Relaxed point defects in Y2NiInSn5 (Amm2)

Each is one defect in a periodic cell, named by the atoms that it adds and removes. Nearby atoms may have rearranged, and its site needn't be the most stable one. Unless it was free, the lattice is the bulk crystal's, which may come from another functional.

One Y vacancy (In6Ni6Sn30Y11), relaxed in r2SCAN:
53
Lattice="-8.7649 -4.3515 0 8.7649 -8.7029 0 21.9122 -10.8787 11.6598" pbc="T T T"
Y 8.739 -8.712 0.007
Y -0.008 -4.346 0.001
Ni 2.189 -10.87 1.279
Ni 6.574 -10.873 1.287
Ni -2.204 -6.524 1.279
Ni 2.197 -6.534 1.283
Ni 6.576 -6.537 1.28
Ni 2.185 -2.179 1.281
Sn 10.949 -8.697 2.546
Sn 6.573 -4.353 2.546
Sn 6.564 -13.049 2.554
In 4.379 -10.878 2.64
In 13.139 -10.871 2.648
Sn 2.187 -8.703 2.557
Sn 6.562 -8.703 2.561
In -0.004 -6.526 2.623
In 4.387 -6.53 2.641
In 8.764 -6.519 2.646
Sn 2.194 -4.354 2.552
In 8.764 -10.879 2.655
Sn 10.982 -17.388 5.497
Sn 8.764 -15.234 5.48
Sn 13.173 -15.24 5.514
Sn 6.556 -13.077 5.499
Sn 10.964 -13.076 5.491
Sn 15.335 -13.038 5.488
Sn 4.384 -10.88 5.521
Sn 13.125 -10.873 5.517
Sn 6.638 -8.709 5.52
Sn 10.906 -8.702 5.51
Sn 8.77 -10.851 5.577
Sn 8.764 -6.563 5.58
Y 13.145 -17.419 7.941
Y 8.768 -13.116 7.92
Y 13.148 -13.056 7.931
Y 17.528 -12.989 7.919
Y 13.154 -8.685 7.942
Sn 15.499 -19.518 8.593
Sn 15.506 -15.307 8.574
Sn 19.568 -15.292 8.589
Sn 10.797 -10.805 8.576
Sn 10.991 -15.232 8.686
Sn 15.308 -10.876 8.684
Sn 19.737 -21.7 10.509
Sn 15.324 -17.4 10.511
Sn 19.718 -17.405 10.508
Sn 24.07 -17.353 10.515
Sn 15.3 -13.108 10.509
Sn 19.731 -13.101 10.516
Y 26.284 -19.578 11.626
Y 21.921 -19.57 11.656
Y 17.519 -15.216 11.651
Y 26.286 -15.236 11.658

One Ni vacancy (In6Ni5Sn30Y12), relaxed in r2SCAN:
53
Lattice="-8.7649 -4.3515 0 8.7649 -8.7029 0 21.9122 -10.8787 11.6598" pbc="T T T"
Ni 2.191 -10.874 1.26
Ni 6.575 -10.91 1.278
Ni 2.169 -6.514 1.278
Ni 6.575 -6.495 1.273
Ni 2.213 -2.187 1.288
Sn 6.572 -13.135 2.462
In 13.244 -10.877 2.525
Sn 2.186 -8.695 2.536
Sn 6.569 -8.7 2.517
Sn 10.952 -8.702 2.533
In -0.101 -6.528 2.515
Sn 2.186 -4.351 2.548
Sn 6.568 -4.269 2.458
In 4.387 -10.864 2.628
In 8.762 -10.861 2.627
In 4.383 -6.537 2.617
In 8.758 -6.541 2.626
Sn 8.77 -15.233 5.438
Sn 15.347 -13.073 5.445
Sn 6.587 -13.048 5.444
Sn 13.159 -10.881 5.442
Sn 10.952 -17.42 5.47
Sn 13.147 -15.235 5.485
Sn 10.964 -13.044 5.479
Sn 4.383 -10.89 5.491
Sn 8.769 -10.88 5.492
Sn 6.573 -8.711 5.466
Sn 10.973 -8.72 5.463
Sn 8.769 -6.544 5.489
Y 13.127 -17.441 7.913
Y 17.545 -17.406 7.917
Y 17.558 -13.096 7.906
Y 8.793 -13.019 7.906
Y 13.133 -13.019 7.907
Y 13.148 -8.708 7.906
Sn 15.374 -10.876 8.546
Sn 15.346 -19.581 8.64
Sn 10.96 -15.232 8.563
Sn 15.32 -15.238 8.577
Sn 19.732 -19.492 8.8
Sn 19.727 -15.321 8.808
Sn 19.692 -21.798 10.509
Sn 15.342 -17.378 10.519
Sn 24.067 -17.437 10.506
Sn 15.33 -13.048 10.477
Sn 19.72 -13.01 10.513
Sn 19.715 -17.407 10.954
Y 21.947 -19.665 11.627
Y 26.267 -19.59 11.643
Y 26.228 -15.3 11.616
Y 13.156 -15.217 11.642
Y 21.957 -15.156 11.62
Y 17.477 -15.147 11.627

One In vacancy (In5Ni6Sn30Y12), relaxed in r2SCAN:
53
Lattice="-8.7649 -4.3515 0 8.7649 -8.7029 0 21.9122 -10.8787 11.6598" pbc="T T T"
Y 0.001 -8.703 0.025
Y 4.395 -8.686 0.012
Y 8.753 -8.675 0.018
Y -4.382 -4.363 0.005
Y 0.001 -4.367 0.015
Y 4.364 -4.35 0.019
Ni 2.196 -10.876 1.285
Ni 6.581 -10.882 1.316
Ni -2.26 -6.531 1.313
Ni 2.187 -6.53 1.286
Ni 6.573 -6.536 1.279
Ni 2.289 -2.186 1.344
Sn 6.58 -13.047 2.575
In 4.385 -10.87 2.646
In 8.799 -10.867 2.634
Sn 2.193 -8.703 2.562
Sn 6.586 -8.701 2.568
Sn 10.963 -8.688 2.564
In -0.024 -6.548 2.632
In 4.383 -6.533 2.643
In 8.77 -6.522 2.647
Sn 2.181 -4.377 2.58
Sn 6.568 -4.372 2.565
Sn 13.163 -10.877 2.767
Sn 10.951 -17.408 5.501
Sn 8.794 -15.21 5.505
Sn 13.153 -15.235 5.505
Sn 6.582 -13.055 5.497
Sn 10.952 -13.076 5.499
Sn 15.358 -13.073 5.486
Sn 4.386 -10.892 5.504
Sn 8.739 -10.912 5.502
Sn 6.596 -8.702 5.5
Sn 10.924 -8.662 5.486
Sn 8.759 -6.525 5.514
Y 13.153 -17.407 7.92
Y 17.545 -17.414 7.938
Y 13.169 -13.127 7.944
Y 8.777 -13.046 7.933
Y 17.532 -13.048 7.938
Y 13.151 -8.625 7.943
Sn 11.023 -10.879 8.522
Sn 15.303 -10.87 8.521
Sn 15.356 -19.569 8.666
Sn 10.961 -15.237 8.664
Sn 15.364 -15.247 8.671
Sn 19.713 -15.22 8.669
Sn 19.73 -21.722 10.512
Sn 19.725 -17.438 10.533
Sn 24.086 -17.433 10.519
Sn 15.336 -13.021 10.517
Sn 15.315 -17.405 10.579
Sn 19.729 -13.052 10.563

One Sn vacancy (In6Ni6Sn29Y12), relaxed in r2SCAN:
53
Lattice="-8.7649 -4.3515 0 8.7649 -8.7029 0 21.9122 -10.8787 11.6598" pbc="T T T"
Ni -2.208 -6.552 1.107
Ni 6.575 -6.579 1.08
Ni 2.156 -10.924 1.226
Ni 2.193 -6.566 1.213
Ni 2.235 -2.23 1.235
Ni 6.597 -10.925 1.253
Sn 6.566 -4.394 2.413
Sn 6.566 -13.115 2.482
In 4.377 -10.917 2.533
Sn 2.211 -8.743 2.466
Sn 6.576 -8.722 2.458
Sn 10.947 -8.747 2.461
In -0.021 -6.589 2.534
In 4.403 -6.559 2.534
Sn 2.166 -4.401 2.496
In 8.786 -10.921 2.577
In 13.171 -10.934 2.594
In 8.734 -6.557 2.555
Sn 10.964 -17.457 5.401
Sn 8.765 -15.295 5.402
Sn 13.154 -15.287 5.404
Sn 6.577 -13.106 5.413
Sn 10.955 -13.122 5.43
Sn 15.33 -13.108 5.372
Sn 4.383 -10.923 5.403
Sn 6.58 -8.747 5.403
Sn 10.955 -8.735 5.412
Sn 8.76 -6.562 5.417
Sn 8.779 -10.927 5.477
Sn 13.118 -10.928 5.486
Y 13.145 -17.459 7.836
Y 8.765 -13.154 7.836
Y 13.129 -13.135 7.85
Y 17.536 -13.093 7.837
Y 13.148 -8.697 7.843
Y 17.552 -17.415 7.855
Sn 15.39 -19.615 8.553
Sn 10.956 -15.288 8.643
Sn 15.34 -15.279 8.595
Sn 15.295 -10.934 8.555
Sn 19.724 -15.269 8.654
Sn 19.709 -21.574 10.256
Sn 19.704 -17.666 10.284
Sn 15.213 -17.453 10.482
Sn 24.077 -17.445 10.453
Sn 15.428 -13.094 10.472
Sn 19.703 -13.097 10.501
Y 26.357 -19.539 11.547
Y 21.937 -19.652 11.586
Y 17.573 -15.374 11.561
Y 21.826 -15.344 11.57
Y 13.08 -15.178 11.552
Y 26.237 -15.249 11.597
